Relaxed structures: amorphous Al0.5La0.5O1.09N0.27 on 4H-SiC

The learned potential PET-MAD made the insulator by melting and quenching. DFT then relaxed each cell, the stacks only partly.

A cell of the glass alone (Al22La22N12O48), relaxed in r2SCAN:
104
Lattice="11.7826 -0.2028 0.1406 -0.2028 11.5999 -0.063 0.1406 -0.063 11.3594" pbc="T T T"
La 6.655 8.182 0.114
Al 6.602 2.176 0.205
La 9.566 1.842 0.327
O 4.886 2.55 0.304
La 0.749 5.015 0.277
O 2.72 6.5 0.32
N 6.179 0.318 0.48
Al 4.423 0.809 0.522
Al 2.901 8.303 0.545
O 2.37 3.354 0.731
Al 9.906 7.415 0.712
O 7.4 3.534 1.023
Al 8.567 4.896 0.988
La 4.653 4.826 1.202
O 2.976 0.569 1.442
O 0.51 1.112 1.611
O 11.283 6.528 1.565
La 10.597 10.342 1.638
O 5.45 6.96 1.704
Al 2.043 2.167 2.031
Al 6.829 -0.063 2.1
O 8.684 0.058 2.102
N 9.102 8.41 2.062
O 2.898 8.762 2.266
O 6.429 9.81 2.637
O 9.807 2.342 2.81
N 8.716 5.277 2.752
Al 11.445 1.689 3.099
N 0.823 3.274 3.156
La 0.935 7.681 3.225
O 0.213 9.797 3.193
N 6.207 1.123 3.323
Al 9.134 6.97 3.286
Al 7.979 9.248 3.26
O 2.992 1.814 3.623
La 10.759 4.569 3.633
La 4.711 8.091 3.644
La 2.27 10.997 3.557
O 4.93 3.728 3.718
Al 9.141 0.597 3.83
Al 4.733 1.964 3.93
O 10.896 0.323 4.04
La 7.479 3.49 4.084
O 7.874 7.747 4.22
O 10.537 6.894 4.411
O 8.552 10.473 4.383
N 2.902 5.981 4.531
O 5.836 5.957 4.723
O 3.891 10.222 4.823
Al 4.422 4.998 4.908
O 8.442 1.559 5.113
La 1.88 3.373 5.334
La 6.124 11.223 5.298
Al 6.878 7.07 5.466
O 9.687 4.226 5.554
N 1.367 8.406 5.599
La 10.844 9.973 5.596
O 4.869 1.552 5.668
O 5.993 8.572 5.723
Al 2.043 6.773 5.915
O 1.152 11.506 5.96
O 4.121 4.06 6.403
O 6.941 3.557 6.538
O 0.209 2.589 6.564
Al 5.366 2.813 6.764
O 1.037 5.7 6.875
La 10.142 6.276 6.91
O 7.725 6.571 6.88
La 2.517 9.838 7.049
La 9.409 2.527 7.06
Al 0.585 1.003 7.244
O 9.727 8.707 7.285
O 7.2 11.197 7.341
O 10.744 0.098 7.504
La 7.245 8.845 7.746
O 4.665 9.748 8.223
O 5.378 2.251 8.408
N 9.297 4.671 8.511
La 6.886 5.044 8.606
Al 1.371 6.125 8.56
O 1.606 1.132 8.678
N 2.931 7.244 8.717
O 0.621 9.72 8.909
O 6.015 7.421 9.168
Al 4.432 8.291 9.169
La 9.946 10.227 9.174
La 6.217 0.057 9.311
O 2.08 4.803 9.541
La 3.56 2.827 9.639
N 11.678 6.396 9.73
O 7.712 9.722 9.912
Al 10.012 5.39 10.015
Al 3.472 5.939 9.981
Al 0.406 8.372 10.073
N 4.894 4.874 10.221
O 3.909 0.458 10.257
O 7.911 1.82 10.251
La 1.478 11.435 10.528
O 4.407 8.694 10.912
O 10.948 -0.002 10.971
O 10.687 8.682 11.078
N 8.794 6.29 11.174
O 1.551 8.975 11.316
O 10.288 4.106 11.436

A cell of the glass alone (Al22La22N12O48), relaxed in r2SCAN:
104
Lattice="11.6154 -0.0921 0.0274 -0.0921 11.4937 -0.1847 0.0274 -0.1847 12.0969" pbc="T T T"
La 4.337 7.878 -0.081
La 6.754 4.989 -0.028
O 2.255 2.296 0.1
O 8.818 6.059 0.06
Al 3.957 2.733 0.204
O 1.735 7.419 0.329
O 0.925 10.008 0.425
La 9.742 2.21 0.726
La 8.128 8.276 0.747
O 11.569 3.845 0.792
O 3.892 4.456 0.834
Al 10.815 10.205 0.839
La 5.949 0.309 0.881
O 6.077 7.017 0.96
Al 0.92 8.524 1.438
O 10.705 8.414 1.45
O 7.836 1.304 1.562
La 10.301 5.692 1.793
O 4.315 2.249 2.006
O 10.757 0.13 2.118
O 6.404 4.455 2.219
La 1.578 3.026 2.281
Al 4.762 3.966 2.399
O 9.252 3.632 2.47
O 7.073 8.996 2.631
O 1.335 5.331 2.929
N 8.251 6.153 3.013
O 3.677 7.32 2.995
O 1.141 8.82 3.148
O 6.146 0.261 3.289
Al 7.547 1.375 3.26
La 6.025 6.987 3.313
Al 7.882 4.274 3.409
Al 2.898 5.879 3.618
Al 10.416 0.019 3.886
N 4.13 4.576 4
O 10.018 9.798 4.037
O 7.007 2.794 4.081
O 2.173 2.039 4.228
Al 11.292 8.588 4.181
O 8.803 0.679 4.261
La 4.49 1.513 4.499
N 10.801 6.803 4.49
La 7.502 10.061 4.489
Al 0.547 5.645 4.565
Al 9 6.443 4.604
La 2.876 8.681 4.878
O 11.51 0.735 5.056
O 2.075 6.412 5.149
N 0.15 3.991 5.256
Al 0.836 2.301 5.37
N 8.581 4.696 5.406
N 5.369 8.954 5.423
O 3.395 11.1 5.532
Al 4.645 4.58 5.811
O 0.359 9.11 5.78
N 8.109 7.453 5.95
O 6.293 0.174 6.112
O 5.873 5.93 6.109
O 5.229 2.959 6.25
Al 10.187 4.161 6.184
Al 4.91 10.543 6.336
La 7.63 2.135 6.469
Al 6.332 7.836 6.456
Al 7.621 5.688 6.622
La 1.192 11.161 6.644
O 1.421 2.048 7.068
La 10.44 7.651 7.07
O 3.593 4.811 7.217
O 9.742 2.847 7.282
O 2.887 8.857 7.341
O 10.717 5.412 7.402
La 1.329 4.374 7.8
O 4.63 10.915 8.099
N 6.06 8.006 8.216
La 3.881 6.896 8.349
O 7.816 5.613 8.387
La 4.617 2.427 8.567
N 6.936 2.41 8.722
Al 3.203 10.012 8.665
O 8.857 10.197 8.968
N 1.65 10.916 9.006
La 9.444 3.844 9.32
Al 6.918 6.841 9.321
O 10.771 8.039 9.317
La 6.385 9.953 9.519
O 1.944 6.378 9.588
O 2.758 3.33 9.691
O 0.113 3.864 9.78
O 3.597 8.902 10.004
Al 9.415 8.857 10.017
La 1.127 1.517 10.172
O 5.56 6.226 10.331
O 7.958 7.911 10.28
La 1.129 8.683 10.387
Al 9.306 -0.175 10.513
O 10.406 1.175 10.528
Al 7.011 1.957 10.485
O 7.647 0.343 10.916
O 8.208 3.067 11.243
N 5.343 1.979 11.283
La 1.68 4.814 11.305
N 9.733 9.938 11.491
O 5.848 9.494 11.803

A cell of the glass alone (Al22La22N12O48), relaxed in r2SCAN:
104
Lattice="11.535 -0.2052 -0.2945 -0.2052 11.6405 0.0643 -0.2945 0.0643 11.8028" pbc="T T T"
O 3.188 4.057 0.28
La 1.206 5.298 0.408
O 8.467 8.926 0.444
Al 6.86 8.202 0.505
O 4.536 0.678 0.576
O 1.959 7.645 0.552
Al 4.828 4.309 0.837
Al 6.133 1.294 0.975
La 8.23 4.49 0.994
N 8.953 2.113 1.058
N 10.421 5.681 1.308
O 5.92 2.968 1.371
O 7.278 6.745 1.406
O 1.996 1.493 1.513
La 11.357 1.824 1.561
O 5.6 8.878 1.586
Al 3.352 0.538 1.889
O 9.763 11.299 1.961
O 3.077 10.408 2.106
O 6.919 0.338 2.216
O -0.179 9.382 2.18
Al 8.617 0.787 2.311
O 4.797 5.064 2.429
La 9.331 7.582 2.387
La 1.838 8.398 2.662
Al 11.225 5.229 2.898
O 1.464 5.764 2.99
Al 10.846 10.405 3.052
O 10.969 3.465 3.202
O 4.286 1.117 3.283
La 5.636 6.955 3.266
N 8.104 4.389 3.481
La 5.221 10.53 3.463
La 5.722 3.304 3.92
O 0.515 0.21 4.039
N 8.937 1.312 4.046
Al 9.334 3.136 3.974
O 10.174 9.312 4.306
N 10.771 6.234 4.417
N 7.705 7.539 4.46
O 3.637 7.647 4.592
Al 7.953 5.683 4.795
La 2.699 1.033 5.017
Al 11.127 7.936 5.141
O 6.132 5.37 5.173
La 2.313 5.552 5.178
O 1.269 8.537 5.196
N 3.648 10.581 5.196
O 3.6 3.546 5.286
O 6.713 10.847 5.273
Al 7.795 0.746 5.432
La 10.816 0.928 5.639
Al 2.935 8.968 5.635
O 9.948 3.307 5.658
O 6.723 2.097 5.858
Al 10.419 5.064 5.875
La 8.346 9.159 5.974
O 1.119 2.358 6.482
N 8.709 5.504 6.585
O 10.462 8.216 6.747
N 8.931 0.28 6.869
N 0.423 5.226 7.182
La 5.01 10.882 7.167
O 3.554 0.931 7.283
La 6.624 6.25 7.279
O 3.191 9.032 7.388
La 8.21 3.002 7.589
La 3.955 3.201 7.573
Al 0.509 3.405 7.745
O 3.24 5.802 7.697
O 6.096 8.641 7.878
O 10.522 2.916 8.327
O 6.072 4.275 8.352
Al 1.668 5.466 8.535
La 10.291 6.842 8.547
Al 8.462 0.005 8.641
O 6.83 0.783 8.558
O 1.92 3.7 8.864
La 4.005 7.64 8.93
La 1.811 10.942 8.911
O 8.047 7.168 9.062
O 0.665 1.111 9.219
O 8.212 9.976 9.286
Al 7.121 8.627 9.367
O 4.377 11.128 9.607
Al 10.877 1.808 9.67
Al 5.635 0.855 9.834
O 4.823 2.439 9.888
N 1.023 6.412 9.926
N 9.399 0.797 10.076
Al 6.015 3.8 10.062
O 2.55 8.888 10.055
O 7.682 3.265 10.32
O -0.337 8.922 10.343
Al 1.148 8.054 10.706
O 5.892 8.427 10.659
La 2.342 2.084 10.984
O 1.934 11.322 11.048
Al 8.236 1.759 11.133
O 6.655 0.863 11.279
O 5.536 4.934 11.281
La 9.82 10.145 11.321
O 0.04 2.879 11.393
La 3.799 10.051 11.708

A cell of the glass alone (Al22La22N12O48), relaxed in r2SCAN:
104
Lattice="11.6911 -0.2462 0.0094 -0.2462 11.2818 -0.1702 0.0094 -0.1702 11.6291" pbc="T T T"
Al 0.534 6.173 -0.017
Al 8.631 1.419 0.173
N 8.884 3.292 0.248
O 4.908 7 0.245
O 6.893 9.058 0.187
Al 7.371 4.345 0.447
O 7.588 6.152 0.445
O 2.194 0.559 0.543
La 11.226 10.325 0.537
O 3.274 3.413 0.592
N 2.197 6.018 0.646
O 7.082 0.802 0.818
O 4.505 10.741 0.755
La 5.039 2.112 1.028
Al 6.228 10.45 1.112
O 10.934 6.04 1.237
La 3.1 8.154 1.172
O 9.773 0.769 1.338
O 9.824 8.569 1.291
O 11.61 3.113 1.431
O 1.141 9.331 1.732
O 6.62 3.834 1.973
Al 10.909 1.717 2.297
La 2.112 4.427 2.448
O 0.17 0.636 2.849
La 9.923 4.645 2.805
La 7.931 8.283 2.763
La 2.45 0.198 2.909
N 6.67 10.22 2.857
La 11.406 7.829 3.092
O 3.78 9.599 3.374
La 7.616 1.49 3.499
Al 6.254 4.579 3.508
N 4.999 1.104 3.617
O 10.04 2.417 3.633
O 2.4 2.425 3.859
O 4.593 4.104 3.926
O 0.33 5.375 3.938
O 6.551 6.311 3.881
O 2.247 7.276 3.88
Al 5.198 10.608 3.868
O 9.285 6.411 4.199
O 9.649 9.037 4.238
O 1.012 9.798 4.434
Al 4.088 2.427 4.515
Al 2.59 8.924 4.464
N 7.616 3.962 4.644
La 10.802 -0.213 4.99
Al 7.85 5.761 5.011
Al 1.323 6.301 5.079
N 8.418 0.903 5.537
O 5.655 10.243 5.648
La 9.478 3 6.027
O 0.475 7.523 6.037
O 2.267 5.327 6.195
N 2.934 9.393 6.174
N 3.935 2.55 6.349
O 11.268 1.505 6.442
La 4.671 4.873 6.364
Al 1.112 9.182 6.53
Al 7.441 -0.188 6.626
La 9.572 8.093 6.609
Al 4.655 9.009 6.564
La 1.564 2.936 6.678
O 7.969 6.207 6.71
O 5.175 7.301 6.745
O 11.314 9.848 6.852
O 11.236 4.383 7.467
N 8.276 9.939 7.452
La 4.08 0.568 7.746
O 6.51 0.687 7.963
O 6.132 4.584 8.171
O 1.861 1.278 8.302
La 1.173 6.016 8.342
O 9.414 2.659 8.419
Al 7.396 5.821 8.353
O 1.449 8.686 8.354
N 4.698 9.342 8.439
Al 5.201 7.519 8.513
La 10.551 0.363 8.597
O 10.485 7.364 8.672
Al 10.224 4.181 8.908
O 2.454 4.173 9.038
La 7.218 2.607 9.149
O 3.575 6.95 9.089
Al 3.077 8.693 9.095
O 8.715 5.068 9.228
La 6.984 10.025 9.335
N 6.737 7.186 9.449
Al -0.001 8.668 9.37
O 10.99 9.892 9.911
O 8.528 0.621 10.168
O 4.118 0.88 10.256
La 1.886 2.196 10.415
N 11.27 4.599 10.419
O 11.271 1.655 10.612
La 3.995 5.026 10.705
O 0.375 7.565 10.721
O 2.789 9.295 10.685
La 9.612 6.715 10.91
O 6.078 3.563 11.029
Al 3.297 10.878 11.15
Al 6.485 7.225 11.295
Al 10.719 3.132 11.449

A cell of the glass alone (Al22La22N12O48), relaxed in r2SCAN:
104
Lattice="11.6946 -0.2018 -0.0086 -0.2018 11.5051 0.2179 -0.0086 0.2179 11.6533" pbc="T T T"
Al 4.453 1.349 0.149
N 2.688 0.634 0.308
O 9.298 7.19 0.308
Al 10.923 6.407 0.487
N 5.287 2.999 0.567
O 0.771 7.424 0.595
O 6.609 7.848 0.605
La 1.056 9.719 0.686
O 10.879 11.052 0.738
O 5.436 0.077 0.943
O 3.324 8.946 1.094
O 1.765 4.052 1.285
La 8.886 9.47 1.317
Al 6.217 4.419 1.382
N 10.664 4.904 1.446
La 0.943 1.583 1.678
La 7.121 1.359 1.876
O 7.769 3.647 2.057
Al 6.309 7.488 2.344
Al 0.475 4.599 2.362
N 5.515 5.819 2.44
La 2.858 7.04 2.407
O 8.411 11.208 2.587
La 3.702 10.762 2.707
O 1.686 9.209 3.046
O 7.868 7.888 3.085
O 5.106 8.606 3.104
O 10.446 8.803 3.241
O 2.654 1.486 3.403
O 11.593 3.007 3.37
O 1.141 5.847 3.418
O 5.297 0.836 3.771
La 9.391 3.978 3.76
Al 0.285 9.587 4.035
O 0.041 11.372 3.974
Al 9.288 7.745 4.118
O 4.905 3.624 4.219
Al 5.067 5.366 4.189
Al 4.043 2.104 4.257
O 7.848 1.427 4.529
O 9.595 6.084 4.596
O 3.697 6.523 4.644
La 9.431 11.171 4.629
Al 6.55 0.304 4.897
O 6.94 10.167 5.2
La 5.01 8.454 5.327
La 1.019 1.614 5.385
O 3.525 10.251 5.549
O 6.12 5.735 5.627
La 1.206 6.237 5.634
N 0.505 8.866 5.739
N 9.206 8.489 5.846
O 10.55 0.935 6.026
N 3.564 1.974 6.061
O 8.587 3.922 6.067
La 6.411 3.071 6.207
O 5.802 0.568 6.432
Al 3.916 0.187 6.529
Al 7.801 9.391 6.526
Al 2.035 9.607 6.474
O 0.069 3.603 6.831
La 8.379 6.094 6.761
Al 10.763 8.319 6.844
N 2.607 4.884 6.965
O 1.785 11.264 7.095
O 6.598 8.185 7.194
Al 3.532 3.278 7.348
O 2.716 8.11 7.255
O 10.918 6.563 7.443
La 4.397 6.164 7.643
La 9.759 2.379 7.655
Al 1.269 4.098 7.981
N 5.095 4.016 8.051
N 8.122 10.247 8.093
O 7.443 2.257 8.256
O 4.012 11.086 8.394
O 10.675 8.994 8.529
O 2.323 2.788 8.649
La 6.361 0.201 8.741
Al 7.209 8.746 8.836
Al 10.858 5.496 8.931
O 9.475 4.461 9.031
Al 9.68 10.455 9.032
O 10.461 0.537 9.306
La 1.425 7.64 9.324
La 2.562 0.465 9.396
N 0.813 5.114 9.401
N 8.023 7.3 9.525
O 6.019 9.522 9.796
O 4.794 1.554 10.048
La 6.319 3.494 9.955
O 3.456 6.575 10.027
Al 9.638 8.027 10.029
O 10.857 6.753 10.228
O 2.08 9.609 10.27
O 9.415 9.678 10.616
La 2.48 4.309 10.838
La 4.416 8.614 10.954
Al 10.337 0.951 11.061
Al 7.632 6.957 11.314
O 11.295 2.398 11.416
O 8.687 1.603 11.451
La 9.479 3.877 11.556
O 7.089 5.313 11.55

A cell of the glass alone (Al22La22N12O48), relaxed in r2SCAN:
104
Lattice="11.4937 -0.2152 0.1328 -0.2152 11.8189 0.051 0.1328 0.051 11.3272" pbc="T T T"
O 2.627 4.529 0.057
Al 1.494 10.179 0.146
Al 9.128 8.267 0.165
Al 10.383 10.971 0.441
O 7.438 8.786 0.53
La 8.489 1.449 0.577
O 9.126 3.859 0.666
N 3.188 1.338 0.798
O 1.318 8.466 0.798
O 6.193 2.005 0.996
O 0.215 6.085 1.261
O 5.799 11.066 1.312
N 0.455 11.18 1.327
O 6.016 6.301 1.539
N 8.856 11.161 1.49
Al 7.279 10.238 1.577
O 0.756 2.571 1.721
Al 1.588 0.921 1.809
La 6.679 3.972 1.81
O 9.862 8.041 1.763
Al 0.07 7.744 1.866
La 3.819 7.856 1.948
La 2.772 3.812 2.315
La 10.666 4.036 2.454
La 4.701 0.663 2.727
O 8.638 2.775 3.037
O 2.827 6.098 2.985
La 7.654 7.367 3.022
O 3.613 9.871 3.046
O 7.38 9.576 3.207
O 4.901 3.167 3.299
N 2.373 0.826 3.522
O 0.295 8.286 3.576
La 9.675 10.192 3.564
O 5.327 7.825 3.974
O 10.462 5.642 4.364
Al 4.6 9.379 4.413
Al 8.795 1.928 4.544
O 6.702 5.456 4.572
La 1.659 10.416 4.58
O 9.673 0.425 4.738
O 1.755 3.736 4.666
Al 2.081 1.95 4.924
Al 10.667 7.337 4.93
O 5.097 10.964 4.993
O 7.155 1.467 5.064
La 2.136 6.232 5.115
N 8.931 7.95 5.096
Al 5.632 6.688 5.317
La 5.444 3.474 5.5
O 3.328 8.921 5.553
O 11.009 10.236 5.641
Al 6.605 -0.047 5.778
O 0.623 1.387 5.778
O 9.437 2.989 5.832
O 3.515 1.973 6.008
Al 10.749 0.037 6.126
La 8.65 5.334 6.111
N 4.244 5.832 6.255
O 0.249 7.447 6.277
Al 7.867 8.726 6.467
O 7.315 10.497 6.582
N 6.298 7.722 6.703
La 0.142 3.393 6.919
O 5.777 0.826 7.133
O 1.77 10.778 7.159
La 4.136 10.371 7.346
Al 4.233 1.669 7.617
N 7.264 4.075 7.64
Al 4.821 7.174 7.616
La 8.083 1.866 7.716
O 10.382 5.2 7.739
Al 0.343 6.393 7.744
N 10.069 -0.034 7.844
Al 3.545 4.91 7.794
N 1.745 5.192 7.789
O 8.873 8.717 7.944
La 11.176 9.261 8.158
N 4.401 3.35 8.329
O 3.743 8.326 8.477
Al 1.704 11.796 8.615
O 1.004 1.542 8.651
N 3.616 0.502 8.84
O 4.879 5.866 8.835
O 10.064 2.658 8.918
Al 5.916 4.314 8.86
Al 10.785 1.036 9.128
O 0.319 7.421 9.132
La 7.991 10.417 9.2
O 5.607 9.912 9.541
O 7.544 0.793 9.804
O 1.027 10.657 9.802
La 9.174 4.741 9.854
Al 4.163 9.053 10.073
La 2.485 2.574 10.345
O 6.754 4.587 10.42
O 10.002 9.65 10.625
La 5.231 0.331 10.701
La 1.856 6.543 10.662
La 6.43 6.912 10.698
O 8.828 6.855 10.661
O 10.573 0.671 10.781
O 4.161 7.583 11.014
O 3.358 10.167 11.121
